Relaxed crystal structures

Ni3Mn4ThO12 (Im-3), relaxed in r2SCAN:
{"group": "Im-3", "cell": {"a": 7.352}, "sites": [["Th", "2a", 0, 0, 0], ["Ni", "6b", 0, 0.5, 0.5], ["Mn", "8c", 0.25, 0.25, 0.25], ["O", "24g", 0, 0.1811, 0.2981]]}

Mn4Pt3ThO12 (Im-3), relaxed in r2SCAN:
{"group": "Im-3", "cell": {"a": 7.515}, "sites": [["Th", "2a", 0, 0, 0], ["Pt", "6b", 0, 0.5, 0.5], ["Mn", "8c", 0.25, 0.25, 0.25], ["O", "24g", 0, 0.1717, 0.2927]]}

NiMnO3 (Im-3), relaxed in r2SCAN:
{"group": "Im-3", "cell": {"a": 7.177}, "sites": [["Mn", "2a", 0, 0, 0], ["Mn", "6b", 0, 0.5, 0.5], ["Ni", "8c", 0.25, 0.25, 0.25], ["O", "24g", 0, 0.1805, 0.3065]]}

YCu3Mn4O12 (Im-3), relaxed in r2SCAN:
{"group": "Im-3", "cell": {"a": 7.233}, "sites": [["Y", "2a", 0, 0, 0], ["Cu", "6b", 0, 0.5, 0.5], ["Mn", "8c", 0.25, 0.25, 0.25], ["O", "24g", 0, 0.178, 0.298]]}

Cu3Mn4ZrO12 (Im-3), relaxed in r2SCAN:
{"group": "Im-3", "cell": {"a": 7.235}, "sites": [["Zr", "2a", 0, 0, 0], ["Cu", "6b", 0, 0.5, 0.5], ["Mn", "8c", 0.25, 0.25, 0.25], ["O", "24g", 0, 0.1725, 0.2913]]}
